Relaxed structures: Pnma Cr3C2(001) on Ima2 Ca2Al2O5(010)

5 cells of Cr3C2(001) on 1 of Ca2Al2O5(010), with [100] along [001]; the film is strained by +3.1% and −4.0% in the plane and +0.7% along its normal. The learned potential PET-MAD placed the film on the substrate, for up to three pairs of terminations. DFT then relaxed up to 6 Å on each side of the interface, with the rest of the substrate held and the rest of the film rigid, and the same atoms of each slab alone.

The interface (28 Al, 40 C, 28 Ca, 60 Cr and 70 O atoms), relaxed in r2SCAN+rVV10:
226
Lattice="5.2142 0 0 0 14.3772 0 0 0 43.2" pbc="T T F"
O 1.18 7.242 6.819
O 1.181 14.325 6.821
O 0.648 10.782 7.166
O 2.862 2.013 7.564
O 2.862 5.177 7.557
Al 2.284 10.78 7.594
Ca 5.212 1.569 7.692
Ca 5.211 5.621 7.68
Ca 5.213 8.822 7.905
Ca 5.213 12.743 7.905
Al 2.467 0.213 7.984
Al 2.467 6.979 7.984
O 2.881 9.244 8.089
O 2.881 12.314 8.092
Al 2.478 3.597 8.218
O 0.705 3.598 8.567
O 3.99 0.144 9.085
O 3.99 7.039 9.087
O 1.393 0.234 9.393
O 1.393 6.954 9.392
O 3.278 3.597 9.811
Al 5.033 3.596 10.145
O 0.16 9.209 10.254
O 0.159 12.358 10.254
Ca 2.641 8.728 10.403
Ca 2.642 12.837 10.402
Al 0.059 7.196 10.579
Al 0.059 14.366 10.58
Ca 2.648 1.59 10.745
Ca 2.646 5.601 10.745
O 0.1 2.046 10.891
O 0.103 5.143 10.895
Al 5.027 10.783 10.951
O 3.263 10.783 11.296
O 3.935 7.336 11.865
O 3.934 14.229 11.865
O 1.328 7.34 11.981
O 1.328 14.226 11.981
O 0.645 10.783 12.535
Al 2.401 10.783 12.867
O 2.733 2.027 12.973
O 2.733 5.162 12.973
Ca 0.016 1.544 13.14
Ca 0.016 5.645 13.14
Al 2.657 0 13.268
Al 2.657 7.189 13.268
Ca 0.016 8.732 13.396
Ca 0.016 12.834 13.396
O 2.733 9.216 13.563
O 2.733 12.35 13.563
Al 2.401 3.594 13.669
O 0.645 3.594 14.001
O 1.347 0.146 14.603
O 3.955 0.146 14.629
O 1.347 7.043 14.603
O 3.955 7.043 14.629
O 3.252 3.594 15.231
Al 5.008 3.594 15.562
O 0.126 9.216 15.668
O 0.126 12.35 15.668
Ca 2.623 8.732 15.835
Ca 2.623 12.834 15.835
Al 0.05 0 15.964
Al 0.05 7.189 15.964
Ca 2.623 1.544 16.092
Ca 2.623 5.645 16.092
O 0.126 2.027 16.259
O 0.126 5.162 16.259
Al 5.008 10.783 16.365
O 3.252 10.783 16.696
O 1.347 7.335 17.324
O 3.955 7.335 17.299
O 1.347 14.231 17.324
O 3.955 14.231 17.299
O 0.645 10.783 17.926
Al 2.401 10.783 18.258
O 2.733 2.027 18.364
O 2.733 5.162 18.364
Ca 0.016 1.544 18.531
Ca 0.016 5.645 18.531
Al 2.657 0 18.659
Al 2.657 7.189 18.659
Ca 0.016 8.732 18.787
Ca 0.016 12.834 18.787
O 2.733 9.216 18.955
O 2.733 12.35 18.955
Al 2.401 3.594 19.061
O 0.645 3.594 19.392
O 1.337 0.128 19.976
O 3.949 0.133 20.025
O 1.337 7.061 19.976
O 3.949 7.056 20.025
O 3.268 3.594 20.593
Al 5.011 3.595 20.948
O 0.104 9.24 21.083
O 0.104 12.326 21.083
Al 0.056 0.009 21.35
Al 0.056 7.18 21.349
Ca 2.648 8.803 21.264
Ca 2.648 12.763 21.264
Ca 2.602 1.56 21.376
Ca 2.602 5.629 21.376
O 0.135 2.019 21.614
O 0.136 5.17 21.614
Al 5.05 10.783 21.873
O 3.332 10.783 22.367
O 3.997 7.308 22.718
O 1.353 7.377 22.667
O 1.353 14.189 22.668
O 3.996 14.258 22.718
O 0.767 10.783 23.405
O 2.735 2.08 23.548
O 2.735 5.109 23.548
Al 2.622 0.138 23.901
Ca 5.123 1.739 23.912
Ca 5.123 5.45 23.912
Al 2.622 7.051 23.901
Al 2.477 10.783 24.016
Ca 0.041 8.694 24.196
Ca 0.041 12.872 24.197
O 2.876 9.025 24.43
O 2.876 12.54 24.43
Al 2.378 3.595 24.459
O 0.641 3.594 24.844
O 1.443 0.461 25.293
O 1.444 6.729 25.293
Cr 3.031 9.361 26.442
Cr 3.03 12.204 26.441
Cr 3.108 0.717 26.543
Cr 3.108 6.47 26.544
Cr 3.229 3.594 26.73
Cr 1.168 2.145 26.768
Cr 1.169 5.043 26.768
Cr 1.074 10.783 26.825
Cr 1.091 7.848 26.878
Cr 1.092 13.717 26.879
C 4.381 2.11 27.046
C 4.381 5.078 27.047
C 4.306 7.919 26.992
C 4.306 13.646 26.993
C 4.261 10.783 27.052
C 1.695 0.748 28.124
C 1.723 3.594 28.083
C 1.694 6.44 28.124
C 1.676 9.338 28.054
C 1.676 12.227 28.054
Cr 5.013 3.594 28.341
Cr 4.917 9.329 28.293
Cr 4.917 12.237 28.293
Cr 4.95 0.705 28.352
Cr 4.95 6.484 28.352
Cr 2.997 2.126 28.75
Cr 2.962 7.914 28.697
Cr 2.955 10.783 28.73
Cr 2.962 13.652 28.697
Cr 2.997 5.062 28.75
C 5.035 7.913 29.848
C 5.016 10.783 29.83
C 5.035 13.653 29.848
C 5.05 2.152 29.856
C 5.05 5.036 29.856
Cr 1.377 3.594 30.141
Cr 1.335 9.358 30.12
Cr 1.335 12.207 30.12
Cr 1.351 0.709 30.152
Cr 1.351 6.479 30.152
Cr 3.952 0.702 30.702
Cr 3.969 3.594 30.696
Cr 3.952 6.486 30.701
Cr 3.942 9.347 30.686
Cr 3.942 12.218 30.686
C 2.438 2.152 30.99
C 2.438 5.036 30.99
C 2.421 7.918 30.984
C 2.406 10.783 30.994
C 2.421 13.647 30.984
Cr 0.374 2.157 32.101
Cr 0.374 5.033 32.101
Cr 0.374 7.908 32.101
Cr 0.374 10.784 32.101
Cr 0.374 13.659 32.101
Cr 2.327 0.717 32.499
Cr 2.327 3.593 32.499
Cr 2.327 6.468 32.499
Cr 2.327 9.344 32.499
Cr 2.327 12.219 32.499
C 4.308 0.719 32.716
C 4.308 3.595 32.716
C 4.308 6.47 32.716
C 4.308 9.345 32.716
C 4.308 12.221 32.716
C 1.808 2.155 33.85
C 1.808 5.031 33.85
C 1.808 7.906 33.85
C 1.808 10.782 33.85
C 1.808 13.657 33.85
Cr 3.767 2.156 34.057
Cr 3.767 5.031 34.057
Cr 3.767 7.907 34.057
Cr 3.767 10.782 34.057
Cr 3.767 13.657 34.057
Cr 0.485 0.72 34.368
Cr 0.485 3.595 34.368
Cr 0.485 6.471 34.368
Cr 0.485 9.346 34.368
Cr 0.485 12.222 34.368
C 3.564 0.716 35.593
C 3.564 3.592 35.593
C 3.564 6.467 35.593
C 3.564 9.343 35.593
C 3.564 12.218 35.593
Cr 2.086 2.155 35.861
Cr 2.086 5.031 35.861
Cr 2.086 7.906 35.861
Cr 2.086 10.781 35.861
Cr 2.086 13.657 35.861
Cr 4.781 2.154 36.287
Cr 4.781 5.03 36.287
Cr 4.781 7.905 36.287
Cr 4.781 10.781 36.287
Cr 4.781 13.656 36.287
C 0.898 0.716 36.429
C 0.898 3.592 36.429
C 0.898 6.467 36.429
C 0.898 9.343 36.429
C 0.898 12.218 36.429

The strained slab of Pnma Cr3C2(001) alone (40 C and 60 Cr atoms), relaxed in r2SCAN+rVV10:
100
Lattice="5.2142 0 0 0 14.3772 0 0 0 23.04" pbc="T T F"
Cr 3.1 0.715 6.617
Cr 3.1 3.59 6.617
Cr 3.1 6.465 6.617
Cr 3.1 9.341 6.617
Cr 3.1 12.216 6.617
Cr 1.133 2.154 6.844
Cr 1.133 5.029 6.844
Cr 1.133 7.904 6.844
Cr 1.133 10.78 6.844
Cr 1.133 13.655 6.844
C 4.357 2.152 7.061
C 4.357 5.028 7.061
C 4.357 7.903 7.061
C 4.357 10.778 7.061
C 4.357 13.654 7.061
C 1.69 0.715 8.081
C 1.69 3.591 8.081
C 1.69 6.466 8.081
C 1.69 9.342 8.081
C 1.69 12.217 8.081
Cr 4.955 0.715 8.359
Cr 4.955 3.59 8.359
Cr 4.955 6.465 8.359
Cr 4.955 9.341 8.359
Cr 4.955 12.216 8.359
Cr 2.985 2.153 8.723
Cr 2.985 5.028 8.723
Cr 2.985 7.904 8.723
Cr 2.985 10.779 8.723
Cr 2.985 13.655 8.723
C 5.064 2.152 9.866
C 5.064 5.028 9.866
C 5.064 7.903 9.866
C 5.064 10.779 9.866
C 5.064 13.654 9.866
Cr 1.389 0.715 10.145
Cr 1.389 3.59 10.145
Cr 1.389 6.466 10.145
Cr 1.389 9.341 10.145
Cr 1.389 12.217 10.145
Cr 3.985 0.715 10.717
Cr 3.985 3.59 10.717
Cr 3.985 6.466 10.717
Cr 3.985 9.341 10.717
Cr 3.985 12.217 10.717
C 2.454 2.152 11.004
C 2.454 5.028 11.004
C 2.454 7.903 11.004
C 2.454 10.779 11.004
C 2.454 13.654 11.004
Cr 0.392 2.154 12.119
Cr 0.392 5.029 12.119
Cr 0.392 7.904 12.119
Cr 0.392 10.78 12.119
Cr 0.392 13.655 12.119
Cr 2.345 0.714 12.517
Cr 2.345 3.589 12.517
Cr 2.345 6.465 12.517
Cr 2.345 9.34 12.517
Cr 2.345 12.215 12.517
C 4.326 0.715 12.734
C 4.326 3.591 12.734
C 4.326 6.466 12.734
C 4.326 9.342 12.734
C 4.326 12.217 12.734
C 1.825 2.152 13.869
C 1.825 5.027 13.869
C 1.825 7.903 13.869
C 1.825 10.778 13.869
C 1.825 13.653 13.869
Cr 3.784 2.152 14.075
Cr 3.784 5.027 14.075
Cr 3.784 7.903 14.075
Cr 3.784 10.778 14.075
Cr 3.784 13.654 14.075
Cr 0.502 0.716 14.386
Cr 0.502 3.591 14.386
Cr 0.502 6.467 14.386
Cr 0.502 9.342 14.386
Cr 0.502 12.218 14.386
C 3.582 0.713 15.611
C 3.582 3.588 15.611
C 3.582 6.463 15.611
C 3.582 9.339 15.611
C 3.582 12.214 15.611
Cr 2.103 2.151 15.879
Cr 2.103 5.027 15.879
Cr 2.103 7.902 15.879
Cr 2.103 10.778 15.879
Cr 2.103 13.653 15.879
Cr 4.799 2.151 16.305
Cr 4.799 5.026 16.305
Cr 4.799 7.901 16.305
Cr 4.799 10.777 16.305
Cr 4.799 13.652 16.305
C 0.916 0.713 16.447
C 0.916 3.588 16.447
C 0.916 6.463 16.447
C 0.916 9.339 16.447
C 0.916 12.214 16.447

The interface (28 Al, 40 C, 28 Ca, 60 Cr and 70 O atoms), relaxed in r2SCAN+rVV10:
226
Lattice="5.2142 0 0 0 14.3772 0 0 0 43.2" pbc="T T F"
O 1.18 7.242 6.837
O 1.181 14.325 6.838
O 0.648 10.782 7.183
O 2.862 2.013 7.582
O 2.862 5.177 7.574
Al 2.284 10.78 7.612
Ca 5.212 1.569 7.71
Ca 5.211 5.621 7.698
Ca 5.213 8.822 7.923
Ca 5.213 12.743 7.922
Al 2.467 0.213 8.002
Al 2.467 6.979 8.001
O 2.881 9.244 8.107
O 2.881 12.314 8.11
Al 2.478 3.597 8.236
O 0.705 3.598 8.584
O 3.99 0.144 9.102
O 3.99 7.039 9.104
O 1.393 0.234 9.41
O 1.393 6.954 9.41
O 3.278 3.597 9.828
Al 5.033 3.596 10.162
O 0.16 9.209 10.272
O 0.159 12.358 10.272
Ca 2.641 8.728 10.421
Ca 2.642 12.837 10.42
Al 0.059 7.196 10.597
Al 0.059 14.366 10.598
Ca 2.648 1.59 10.762
Ca 2.646 5.601 10.763
O 0.1 2.046 10.908
O 0.103 5.143 10.912
Al 5.027 10.783 10.968
O 3.263 10.783 11.313
O 3.935 7.336 11.883
O 3.934 14.229 11.882
O 1.328 7.34 11.998
O 1.328 14.226 11.999
O 0.645 10.783 12.553
Al 2.401 10.783 12.884
O 2.733 2.027 12.99
O 2.733 5.162 12.99
Ca 0.016 1.544 13.157
Ca 0.016 5.645 13.157
Al 2.657 0 13.286
Al 2.657 7.189 13.286
Ca 0.016 8.732 13.414
Ca 0.016 12.834 13.414
O 2.733 9.216 13.581
O 2.733 12.35 13.581
Al 2.401 3.594 13.687
O 0.645 3.594 14.018
O 1.347 0.146 14.62
O 3.955 0.146 14.646
O 1.347 7.043 14.62
O 3.955 7.043 14.646
O 3.252 3.594 15.248
Al 5.008 3.594 15.58
O 0.126 9.216 15.686
O 0.126 12.35 15.686
Ca 2.623 8.732 15.853
Ca 2.623 12.834 15.853
Al 0.05 0 15.981
Al 0.05 7.189 15.981
Ca 2.623 1.544 16.109
Ca 2.623 5.645 16.109
O 0.126 2.027 16.276
O 0.126 5.162 16.276
Al 5.008 10.783 16.382
O 3.252 10.783 16.714
O 1.347 7.335 17.342
O 3.955 7.335 17.316
O 1.347 14.231 17.342
O 3.955 14.231 17.316
O 0.645 10.783 17.944
Al 2.401 10.783 18.275
O 2.733 2.027 18.381
O 2.733 5.162 18.381
Ca 0.016 1.544 18.548
Ca 0.016 5.645 18.548
Al 2.657 0 18.677
Al 2.657 7.189 18.677
Ca 0.016 8.732 18.805
Ca 0.016 12.834 18.805
O 2.733 9.216 18.972
O 2.733 12.35 18.972
Al 2.401 3.594 19.078
O 0.645 3.594 19.409
O 1.327 0.131 19.981
O 1.327 7.057 19.981
O 3.938 0.132 20.066
O 3.938 7.056 20.066
O 3.272 3.594 20.609
Al 5.016 3.594 20.982
O 0.106 9.239 21.075
O 0.107 12.327 21.074
Ca 2.642 8.781 21.242
Ca 2.642 12.785 21.242
Al 0.054 0.002 21.385
Ca 2.595 1.568 21.385
Ca 2.595 5.62 21.384
Al 0.054 7.186 21.385
O 0.137 2.01 21.642
O 0.137 5.178 21.642
Al 5.029 10.783 21.848
O 3.282 10.783 22.259
O 1.384 7.377 22.648
O 1.384 14.188 22.648
O 4.026 7.384 22.814
O 4.025 14.181 22.813
O 0.693 10.783 23.395
O 2.835 2.064 23.547
O 2.835 5.123 23.547
Al 2.437 10.783 23.837
Al 2.607 0.143 23.898
Al 2.607 7.045 23.898
Ca 5.166 1.739 23.994
Ca 5.166 5.449 23.994
Ca 0.129 8.693 24.292
Ca 0.128 12.873 24.292
Al 2.468 3.594 24.413
O 2.689 9.159 24.511
O 2.689 12.406 24.511
O 0.752 3.594 24.732
O 1.486 0.494 25.252
O 1.486 6.694 25.252
C 4.481 10.783 26.494
Cr 3.059 0.681 26.579
C 4.434 2.114 26.562
C 4.434 5.073 26.562
Cr 3.059 6.507 26.579
C 4.434 7.919 26.569
Cr 3.098 9.346 26.568
Cr 3.098 12.219 26.568
C 4.434 13.646 26.569
Cr 3.177 3.594 26.738
Cr 0.477 3.594 26.896
Cr 0.477 0.677 26.996
Cr 0.477 6.511 26.995
Cr 0.395 9.364 27.194
Cr 0.395 12.2 27.194
C 1.958 2.185 27.441
C 1.958 5.002 27.441
C 1.918 10.782 27.41
C 1.942 7.974 27.482
C 1.942 13.591 27.482
Cr 4.054 2.124 28.582
Cr 4.054 5.063 28.582
Cr 4.012 7.87 28.577
Cr 3.969 10.783 28.569
Cr 4.012 13.694 28.577
Cr 2.071 0.722 28.903
Cr 2.048 3.594 28.923
Cr 2.071 6.466 28.903
Cr 2.094 9.348 28.948
Cr 2.094 12.217 28.948
C 0.096 0.714 29.148
C 0.083 3.594 29.143
C 0.096 6.473 29.148
C 0.086 9.347 29.147
C 0.086 12.218 29.147
C 2.645 2.154 30.241
C 2.645 5.034 30.241
C 2.637 7.899 30.261
C 2.638 10.782 30.277
C 2.637 13.666 30.261
Cr 0.657 2.155 30.457
Cr 0.657 5.033 30.457
Cr 0.653 7.909 30.463
Cr 0.645 10.783 30.462
Cr 0.653 13.657 30.463
Cr 3.923 3.594 30.838
Cr 3.928 0.718 30.872
Cr 3.928 6.469 30.872
Cr 3.926 9.341 30.874
Cr 3.926 12.223 30.874
C 0.774 0.718 31.991
C 0.774 3.594 31.991
C 0.774 6.469 31.991
C 0.774 9.345 31.991
C 0.774 12.22 31.991
Cr 2.304 2.157 32.265
Cr 2.304 5.032 32.265
Cr 2.304 7.908 32.265
Cr 2.304 10.783 32.265
Cr 2.304 13.659 32.265
Cr 4.903 2.154 32.835
Cr 4.903 5.03 32.835
Cr 4.903 7.905 32.835
Cr 4.903 10.78 32.835
Cr 4.903 13.656 32.835
C 3.379 0.718 33.114
C 3.379 3.593 33.114
C 3.379 6.468 33.114
C 3.379 9.344 33.114
C 3.379 12.219 33.114
Cr 1.31 0.72 34.261
Cr 1.31 3.595 34.261
Cr 1.31 6.471 34.261
Cr 1.31 9.346 34.261
Cr 1.31 12.221 34.261
Cr 3.273 2.155 34.655
Cr 3.273 5.031 34.655
Cr 3.273 7.906 34.655
Cr 3.273 10.782 34.655
Cr 3.273 13.657 34.655
C 0.004 2.154 34.902
C 0.004 5.03 34.902
C 0.004 7.905 34.902
C 0.004 10.78 34.902
C 0.004 13.656 34.902
C 2.665 0.716 35.909
C 2.665 3.591 35.909
C 2.665 6.467 35.909
C 2.665 9.342 35.909
C 2.665 12.218 35.909
Cr 4.674 0.713 36.165
Cr 4.674 3.589 36.165
Cr 4.674 6.464 36.165
Cr 4.674 9.34 36.165
Cr 4.674 12.215 36.165
Cr 1.416 2.156 36.382
Cr 1.416 5.031 36.382
Cr 1.416 7.907 36.382
Cr 1.416 10.782 36.382
Cr 1.416 13.658 36.382

The strained slab of Pnma Cr3C2(001) alone (40 C and 60 Cr atoms), relaxed in r2SCAN+rVV10:
100
Lattice="5.2142 0 0 0 14.3772 0 0 0 23.04" pbc="T T F"
C 4.395 2.155 6.639
C 4.395 5.031 6.639
C 4.395 7.906 6.639
C 4.394 10.782 6.639
C 4.395 13.657 6.639
Cr 3.077 0.718 6.778
Cr 3.077 3.593 6.778
Cr 3.077 6.469 6.778
Cr 3.077 9.344 6.778
Cr 3.077 12.22 6.778
Cr 0.375 0.718 7.168
Cr 0.376 3.593 7.168
Cr 0.376 6.469 7.168
Cr 0.375 9.344 7.168
Cr 0.376 12.22 7.168
C 1.833 2.155 7.433
C 1.833 5.031 7.433
C 1.833 7.906 7.433
C 1.833 10.782 7.433
C 1.833 13.657 7.433
Cr 4.022 2.155 8.691
Cr 4.022 5.031 8.691
Cr 4.022 7.906 8.691
Cr 4.022 10.782 8.691
Cr 4.022 13.657 8.691
Cr 2.082 0.718 8.981
Cr 2.082 3.593 8.981
Cr 2.082 6.469 8.981
Cr 2.082 9.344 8.981
Cr 2.082 12.22 8.981
C 0.106 0.718 9.2
C 0.106 3.593 9.2
C 0.106 6.469 9.2
C 0.106 9.344 9.2
C 0.106 12.22 9.2
C 2.627 2.155 10.314
C 2.627 5.031 10.314
C 2.627 7.906 10.314
C 2.627 10.782 10.314
C 2.627 13.657 10.314
Cr 0.64 2.156 10.521
Cr 0.64 5.031 10.521
Cr 0.64 7.907 10.521
Cr 0.64 10.782 10.521
Cr 0.64 13.657 10.521
Cr 3.912 0.718 10.954
Cr 3.912 3.593 10.954
Cr 3.912 6.468 10.954
Cr 3.912 9.344 10.954
Cr 3.912 12.219 10.954
C 0.75 0.718 12.055
C 0.75 3.593 12.055
C 0.75 6.469 12.055
C 0.75 9.344 12.055
C 0.75 12.22 12.055
Cr 2.28 2.156 12.329
Cr 2.28 5.032 12.329
Cr 2.28 7.907 12.329
Cr 2.28 10.783 12.329
Cr 2.28 13.658 12.329
Cr 4.879 2.154 12.898
Cr 4.879 5.029 12.898
Cr 4.879 7.905 12.898
Cr 4.879 10.78 12.898
Cr 4.879 13.655 12.898
C 3.355 0.717 13.178
C 3.355 3.592 13.178
C 3.355 6.468 13.178
C 3.355 9.343 13.178
C 3.355 12.219 13.178
Cr 1.286 0.719 14.324
Cr 1.286 3.595 14.324
Cr 1.286 6.47 14.324
Cr 1.286 9.345 14.324
Cr 1.286 12.221 14.324
Cr 3.249 2.155 14.719
Cr 3.249 5.03 14.719
Cr 3.249 7.906 14.719
Cr 3.249 10.781 14.719
Cr 3.249 13.657 14.719
C 5.194 2.154 14.965
C 5.194 5.029 14.965
C 5.194 7.904 14.965
C 5.194 10.78 14.965
C 5.194 13.655 14.965
C 2.641 0.715 15.973
C 2.641 3.591 15.973
C 2.641 6.466 15.973
C 2.641 9.342 15.973
C 2.641 12.217 15.973
Cr 4.65 0.713 16.229
Cr 4.65 3.588 16.229
Cr 4.65 6.464 16.229
Cr 4.65 9.339 16.229
Cr 4.65 12.215 16.229
Cr 1.392 2.155 16.446
Cr 1.392 5.031 16.446
Cr 1.392 7.906 16.446
Cr 1.392 10.782 16.446
Cr 1.392 13.657 16.446
